Relaxed structures: Pmc21 AlGaN2(100) [wurtzite (11-20)] on F-43m ZnSe(110)

3 cells of AlGaN2(100) on 4 of ZnSe(110), with [010] along [001]; the film is strained by +4.6% and +3.9% in the plane and −1.9% along its normal. The learned potential PET-MAD placed the film on the substrate, for up to three pairs of terminations. DFT then relaxed up to 6 Å on each side of the interface, with the rest of the substrate held and the rest of the film rigid, and the same atoms of each slab alone.

The strained slab of Pmc21 AlGaN2(100) [wurtzite (11-20)] alone (36 Al, 36 Ga and 72 N atoms), relaxed in r2SCAN+rVV10:
144
Lattice="0 5.6447 0 -15.9657 0 0 0 0 30.24" pbc="T T F"
N -10.966 3.306 6.715
N -5.644 3.306 6.715
N -0.323 3.306 6.715
N -13.627 4.982 6.716
N -8.305 4.982 6.715
N -2.984 4.982 6.715
Al -12.748 3.419 6.904
Al -7.426 3.419 6.903
Al -2.104 3.419 6.904
Al -15.409 4.869 6.904
Al -10.087 4.869 6.904
Al -4.765 4.869 6.904
Ga -12.87 0.395 8.136
Ga -7.548 0.395 8.136
Ga -2.226 0.395 8.136
Ga -15.531 2.248 8.136
Ga -10.209 2.248 8.136
Ga -4.887 2.248 8.136
N -10.841 0.376 8.181
N -5.519 0.376 8.181
N -0.197 0.376 8.181
N -13.502 2.267 8.181
N -8.18 2.267 8.181
N -2.858 2.267 8.181
N -10.9 3.262 9.741
N -5.578 3.262 9.741
N -0.257 3.262 9.741
N -13.561 5.026 9.742
N -8.239 5.026 9.742
N -2.917 5.026 9.742
Al -12.861 3.215 9.761
Al -7.539 3.215 9.761
Al -2.217 3.215 9.761
Al -15.521 5.072 9.761
Al -10.199 5.072 9.761
Al -4.877 5.072 9.761
Ga -12.86 0.379 11.276
N -10.834 0.372 11.282
Ga -7.538 0.379 11.276
N -5.512 0.372 11.282
Ga -2.216 0.379 11.277
N -0.19 0.372 11.282
Ga -15.521 2.264 11.275
N -13.496 2.271 11.283
Ga -10.199 2.264 11.275
N -8.174 2.271 11.283
Ga -4.878 2.264 11.275
N -2.852 2.271 11.283
Al -12.862 3.215 12.819
Al -7.54 3.215 12.819
Al -2.218 3.215 12.819
N -10.902 3.271 12.819
N -5.581 3.271 12.819
N -0.259 3.271 12.819
N -13.562 5.017 12.821
N -8.241 5.017 12.821
N -2.919 5.017 12.821
Al -15.522 5.073 12.819
Al -10.2 5.073 12.819
Al -4.878 5.073 12.819
Ga -12.868 0.381 14.361
N -10.838 0.362 14.359
Ga -7.546 0.381 14.361
N -5.516 0.362 14.359
Ga -2.224 0.381 14.361
N -0.195 0.362 14.359
Ga -15.529 2.262 14.359
N -13.501 2.281 14.359
Ga -10.207 2.262 14.359
N -8.179 2.281 14.359
Ga -4.885 2.262 14.359
N -2.857 2.281 14.359
Al -12.862 3.215 15.899
Al -7.54 3.215 15.899
Al -2.218 3.215 15.899
N -10.902 3.271 15.899
N -5.581 3.271 15.899
N -0.259 3.271 15.899
N -13.562 5.017 15.901
N -8.241 5.017 15.901
N -2.919 5.017 15.901
Al -15.522 5.073 15.899
Al -10.2 5.073 15.899
Al -4.878 5.073 15.899
Ga -12.868 0.381 17.441
N -10.838 0.362 17.439
Ga -7.546 0.381 17.441
N -5.516 0.362 17.439
Ga -2.224 0.381 17.441
N -0.195 0.362 17.439
Ga -15.529 2.262 17.44
N -13.501 2.281 17.44
Ga -10.207 2.262 17.44
N -8.179 2.281 17.44
Ga -4.885 2.262 17.44
N -2.857 2.281 17.44
Al -12.865 3.217 18.976
Al -7.543 3.217 18.976
Al -2.221 3.217 18.976
N -10.912 3.269 18.978
N -5.59 3.269 18.978
N -0.268 3.269 18.978
N -13.573 5.018 18.979
N -8.251 5.018 18.979
N -2.93 5.018 18.979
Al -15.526 5.071 18.977
Al -10.204 5.071 18.977
Al -4.882 5.071 18.977
Ga -12.872 0.386 20.492
N -10.839 0.354 20.515
Ga -7.55 0.386 20.492
N -5.517 0.354 20.515
Ga -2.228 0.386 20.492
N -0.195 0.354 20.515
Ga -15.532 2.257 20.492
N -13.5 2.29 20.516
Ga -10.21 2.257 20.492
N -8.178 2.29 20.516
Ga -4.888 2.257 20.492
N -2.856 2.29 20.516
Al -12.879 3.237 22.104
Al -7.557 3.237 22.104
Al -2.235 3.237 22.104
N -10.927 3.27 22.088
N -5.605 3.27 22.088
N -0.283 3.27 22.088
N -13.588 5.018 22.089
N -8.266 5.018 22.089
N -2.944 5.018 22.089
Al -15.539 5.051 22.103
Al -10.217 5.051 22.103
Al -4.895 5.051 22.103
Ga -15.406 2.061 23.349
Ga -10.084 2.061 23.349
Ga -4.762 2.061 23.349
Ga -12.746 0.583 23.35
Ga -7.424 0.583 23.35
Ga -2.102 0.583 23.35
N -10.917 0.409 23.511
N -5.595 0.409 23.511
N -0.273 0.409 23.511
N -13.578 2.236 23.516
N -8.256 2.236 23.516
N -2.934 2.236 23.516

The interface (36 Al, 36 Ga, 72 N, 40 Se and 40 Zn atoms), relaxed in r2SCAN+rVV10:
224
Lattice="0 5.6447 0 -15.9657 0 0 0 0 50.4" pbc="T T F"
Se -11.977 4.357 6.785
Se -7.986 4.357 6.785
Se -3.995 4.357 6.785
Se -0.003 4.357 6.785
Zn -13.975 3.236 7.418
Zn -9.983 3.236 7.418
Zn -5.992 3.236 7.418
Zn -2 3.236 7.418
Zn -11.973 5.633 8.854
Zn -7.982 5.633 8.854
Zn -3.991 5.633 8.854
Zn 0.001 5.633 8.854
Se -13.971 1.408 8.955
Se -9.979 1.408 8.955
Se -5.988 1.408 8.955
Se -1.996 1.408 8.955
Se -11.974 4.252 10.91
Se -7.982 4.252 10.91
Se -3.991 4.252 10.91
Se 0 4.252 10.91
Zn -13.969 2.833 10.954
Zn -9.977 2.833 10.954
Zn -5.986 2.833 10.954
Zn -1.994 2.833 10.954
Zn -11.974 0 12.923
Zn -7.983 0 12.923
Zn -3.991 0 12.923
Zn 0 0 12.923
Se -13.97 1.411 12.923
Se -9.979 1.411 12.923
Se -5.987 1.411 12.923
Se -1.996 1.411 12.923
Zn -13.97 2.822 14.919
Zn -9.979 2.822 14.919
Zn -5.987 2.822 14.919
Zn -1.996 2.822 14.919
Se -11.974 4.234 14.919
Se -7.983 4.234 14.919
Se -3.991 4.234 14.919
Se 0 4.234 14.919
Zn -11.974 0 16.915
Zn -7.983 0 16.915
Zn -3.991 0 16.915
Zn 0 0 16.915
Se -13.97 1.411 16.915
Se -9.979 1.411 16.915
Se -5.987 1.411 16.915
Se -1.996 1.411 16.915
Zn -13.97 2.822 18.911
Zn -9.979 2.822 18.911
Zn -5.987 2.822 18.911
Zn -1.996 2.822 18.911
Se -11.974 4.234 18.911
Se -7.983 4.234 18.911
Se -3.991 4.234 18.911
Se 0 4.234 18.911
Zn -11.964 0.079 20.814
Zn -7.932 0.003 20.921
Zn -0.063 0.016 20.896
Se -13.983 1.417 20.862
Se -9.957 1.433 20.878
Se -5.955 1.383 20.916
Se -2.043 1.379 20.908
Zn -3.998 5.505 21.034
Zn -13.95 3.034 22.654
Zn -9.954 3.018 22.702
Se -0.031 4.219 22.862
Se -11.958 4.462 22.898
Zn -1.94 2.603 23.047
Zn -6.09 2.664 23.02
Se -3.999 3.961 22.995
Se -7.97 4.29 22.952
Zn -11.959 0.747 24.378
Se -14.034 1.793 24.727
Se -9.941 1.886 24.826
Zn -15.502 5.563 24.819
Se -6.142 1.045 24.877
Se -1.873 0.977 24.872
Zn -3.996 5.488 24.916
Zn -8.476 5.624 25.003
N -14.991 4.995 26.719
N -9.474 5.021 26.733
Ga -14.116 3.268 26.824
N -4.261 4.953 26.843
Ga -8.826 3.212 26.881
N -12.234 3.323 26.926
N -6.98 3.311 26.917
N -1.625 3.295 26.941
Ga -6.183 4.991 26.901
Ga -3.452 3.263 27.021
Ga -11.375 4.932 26.968
Ga -0.944 4.998 26.967
Al -14.232 0.361 28.18
N -12.262 0.456 28.227
N -14.921 2.155 28.233
Al -8.861 0.363 28.27
Al -3.58 0.358 28.28
N -6.941 0.462 28.31
N -1.644 0.481 28.346
N -9.612 2.137 28.29
N -4.308 2.128 28.289
Al -11.555 2.243 28.266
Al -6.256 2.251 28.252
Al -0.903 2.252 28.28
Ga -14.203 3.16 29.811
Ga -8.873 3.161 29.839
Ga -11.564 5.04 29.836
Ga -6.234 5.047 29.847
N -14.833 5.068 29.78
N -9.53 5.058 29.808
N -4.202 5.054 29.837
N -12.182 3.149 29.857
N -6.857 3.157 29.863
Ga -3.555 3.163 29.867
N -1.53 3.161 29.876
Ga -0.904 5.051 29.858
Al -14.212 0.349 31.347
Al -8.891 0.35 31.363
Al -3.562 0.348 31.373
N -12.255 0.404 31.36
N -6.938 0.405 31.378
N -1.606 0.409 31.385
N -4.271 2.148 31.375
N -14.909 2.156 31.357
Al -11.546 2.209 31.373
N -9.593 2.154 31.37
Al -6.229 2.206 31.374
Al -0.896 2.209 31.38
N -12.178 3.141 32.91
N -6.856 3.141 32.91
N -1.534 3.141 32.91
Ga -14.208 3.16 32.912
Ga -8.886 3.16 32.912
Ga -3.564 3.16 32.912
Ga -11.547 5.041 32.911
Ga -6.225 5.041 32.911
Ga -0.903 5.041 32.911
N -14.841 5.06 32.911
N -9.519 5.06 32.911
N -4.197 5.06 32.911
Al -14.201 0.349 34.451
Al -8.879 0.349 34.451
Al -3.557 0.349 34.451
N -12.242 0.405 34.451
N -6.92 0.405 34.451
N -1.598 0.405 34.451
N -14.902 2.151 34.453
Al -11.539 2.207 34.451
N -9.58 2.151 34.453
Al -6.217 2.207 34.451
N -4.258 2.151 34.453
Al -0.895 2.207 34.451
N -12.178 3.141 35.991
N -6.856 3.141 35.991
N -1.534 3.141 35.991
Ga -14.208 3.16 35.993
Ga -8.886 3.16 35.993
Ga -3.564 3.16 35.993
Ga -11.547 5.041 35.991
Ga -6.225 5.041 35.991
Ga -0.903 5.041 35.991
N -14.841 5.06 35.991
N -9.519 5.06 35.991
N -4.197 5.06 35.991
Al -14.201 0.349 37.532
Al -8.879 0.349 37.532
Al -3.557 0.349 37.532
N -12.242 0.405 37.531
N -6.92 0.405 37.531
N -1.598 0.405 37.531
N -14.902 2.151 37.533
Al -11.539 2.207 37.531
N -9.58 2.151 37.533
Al -6.217 2.207 37.531
N -4.258 2.151 37.533
Al -0.895 2.207 37.531
Ga -14.201 3.16 39.07
N -12.173 3.15 39.068
Ga -8.879 3.16 39.07
N -6.851 3.15 39.068
Ga -3.557 3.16 39.07
N -1.529 3.15 39.068
Ga -11.54 5.043 39.07
Ga -6.218 5.043 39.07
Ga -0.896 5.043 39.07
N -14.836 5.051 39.069
N -9.515 5.051 39.069
N -4.193 5.051 39.069
Al -14.197 0.35 40.583
N -12.238 0.396 40.609
Al -8.875 0.35 40.583
N -6.916 0.396 40.609
Al -3.553 0.35 40.583
N -1.594 0.396 40.609
N -14.899 2.162 40.609
Al -11.536 2.207 40.584
N -9.577 2.162 40.609
Al -6.215 2.207 40.584
N -4.255 2.162 40.609
Al -0.893 2.207 40.584
Ga -14.212 3.177 42.211
N -12.185 3.158 42.166
Ga -8.89 3.177 42.211
N -6.863 3.158 42.166
Ga -3.568 3.177 42.211
N -1.541 3.158 42.166
N -14.845 5.045 42.166
Ga -11.549 5.027 42.212
N -9.523 5.045 42.166
Ga -6.227 5.027 42.212
N -4.201 5.045 42.166
Ga -0.905 5.027 42.212
Al -14.091 0.556 43.435
Al -8.769 0.556 43.435
Al -3.447 0.556 43.435
Al -11.429 2.003 43.434
Al -6.107 2.003 43.434
Al -0.785 2.003 43.434
N -12.311 0.442 43.624
N -6.989 0.442 43.624
N -1.667 0.442 43.624
N -14.971 2.118 43.627
N -9.649 2.118 43.627
N -4.328 2.118 43.627

The strained slab of Pmc21 AlGaN2(100) [wurtzite (11-20)] alone (36 Al, 36 Ga and 72 N atoms), relaxed in r2SCAN+rVV10:
144
Lattice="0 5.6447 0 -15.9657 0 0 0 0 30.24" pbc="T T F"
N -12.269 3.191 6.722
N -6.947 3.191 6.722
N -1.625 3.191 6.722
N -14.93 5.009 6.722
N -9.608 5.009 6.722
N -4.287 5.009 6.722
Ga -14.099 3.357 6.878
Ga -8.777 3.357 6.878
Ga -3.455 3.357 6.878
Ga -11.438 4.843 6.878
Ga -6.116 4.843 6.878
Ga -0.794 4.843 6.878
Al -14.231 0.365 8.128
N -12.279 0.406 8.15
Al -8.909 0.365 8.128
N -6.957 0.406 8.15
Al -3.587 0.365 8.128
N -1.635 0.406 8.15
Al -11.57 2.19 8.128
Al -6.248 2.19 8.128
Al -0.927 2.19 8.128
N -14.94 2.149 8.15
N -9.618 2.149 8.15
N -4.296 2.149 8.15
N -12.186 3.135 9.727
N -6.864 3.135 9.727
N -1.543 3.135 9.727
Ga -14.216 3.166 9.736
Ga -8.894 3.166 9.736
Ga -3.572 3.166 9.736
Ga -11.555 5.034 9.736
Ga -6.233 5.034 9.736
Ga -0.911 5.034 9.736
N -14.848 5.065 9.727
N -9.526 5.065 9.727
N -4.204 5.065 9.727
Al -14.217 0.349 11.256
Al -8.895 0.349 11.256
Al -3.573 0.349 11.256
N -12.262 0.402 11.259
N -6.94 0.402 11.259
N -1.618 0.402 11.259
N -14.922 2.153 11.26
Al -11.556 2.205 11.256
N -9.601 2.153 11.26
Al -6.234 2.205 11.256
N -4.279 2.153 11.26
Al -0.912 2.205 11.256
N -12.187 3.14 12.799
N -6.865 3.14 12.799
N -1.543 3.14 12.799
Ga -14.216 3.159 12.801
Ga -8.895 3.159 12.801
Ga -3.573 3.159 12.801
Ga -11.555 5.04 12.799
Ga -6.233 5.04 12.799
Ga -0.912 5.04 12.799
N -14.85 5.06 12.799
N -9.528 5.06 12.799
N -4.206 5.06 12.799
Al -14.21 0.349 14.339
Al -8.888 0.349 14.339
Al -3.566 0.349 14.339
N -12.251 0.405 14.339
N -6.929 0.405 14.339
N -1.607 0.405 14.339
N -14.911 2.151 14.341
Al -11.548 2.206 14.339
N -9.589 2.151 14.341
Al -6.226 2.206 14.339
N -4.267 2.151 14.341
Al -0.904 2.206 14.339
N -12.187 3.14 15.879
N -6.865 3.14 15.879
N -1.543 3.14 15.879
Ga -14.216 3.159 15.881
Ga -8.895 3.159 15.881
Ga -3.573 3.159 15.881
Ga -11.555 5.04 15.88
Ga -6.233 5.04 15.88
Ga -0.912 5.04 15.88
N -14.85 5.06 15.88
N -9.528 5.06 15.88
N -4.206 5.06 15.88
Al -14.21 0.349 17.42
Al -8.888 0.349 17.42
Al -3.566 0.349 17.42
N -12.251 0.405 17.42
N -6.929 0.405 17.42
N -1.607 0.405 17.42
N -14.911 2.151 17.422
Al -11.548 2.206 17.42
N -9.589 2.151 17.422
Al -6.226 2.206 17.42
N -4.267 2.151 17.422
Al -0.904 2.206 17.42
Ga -14.209 3.159 18.959
N -12.182 3.15 18.956
Ga -8.887 3.159 18.959
N -6.86 3.15 18.956
Ga -3.566 3.159 18.959
N -1.538 3.15 18.956
Ga -11.549 5.043 18.959
Ga -6.227 5.043 18.959
Ga -0.905 5.043 18.959
N -14.845 5.051 18.957
N -9.523 5.051 18.957
N -4.202 5.051 18.957
Al -14.206 0.35 20.472
N -12.247 0.395 20.498
Al -8.884 0.35 20.472
N -6.925 0.395 20.498
Al -3.562 0.35 20.472
N -1.603 0.395 20.498
N -14.908 2.162 20.498
Al -11.545 2.207 20.472
N -9.586 2.162 20.498
Al -6.223 2.207 20.472
N -4.264 2.162 20.498
Al -0.901 2.207 20.472
Ga -14.221 3.177 22.1
N -12.193 3.157 22.055
Ga -8.899 3.177 22.1
N -6.872 3.157 22.055
Ga -3.577 3.177 22.1
N -1.55 3.157 22.055
N -14.854 5.045 22.055
Ga -11.558 5.027 22.101
N -9.532 5.045 22.055
Ga -6.236 5.027 22.101
N -4.21 5.045 22.055
Ga -0.914 5.027 22.101
Al -14.1 0.556 23.323
Al -8.778 0.556 23.323
Al -3.456 0.556 23.323
Al -11.438 2.003 23.323
Al -6.116 2.003 23.323
Al -0.794 2.003 23.323
N -12.32 0.442 23.512
N -6.998 0.442 23.512
N -1.676 0.442 23.512
N -14.98 2.118 23.515
N -9.658 2.118 23.515
N -4.336 2.118 23.515
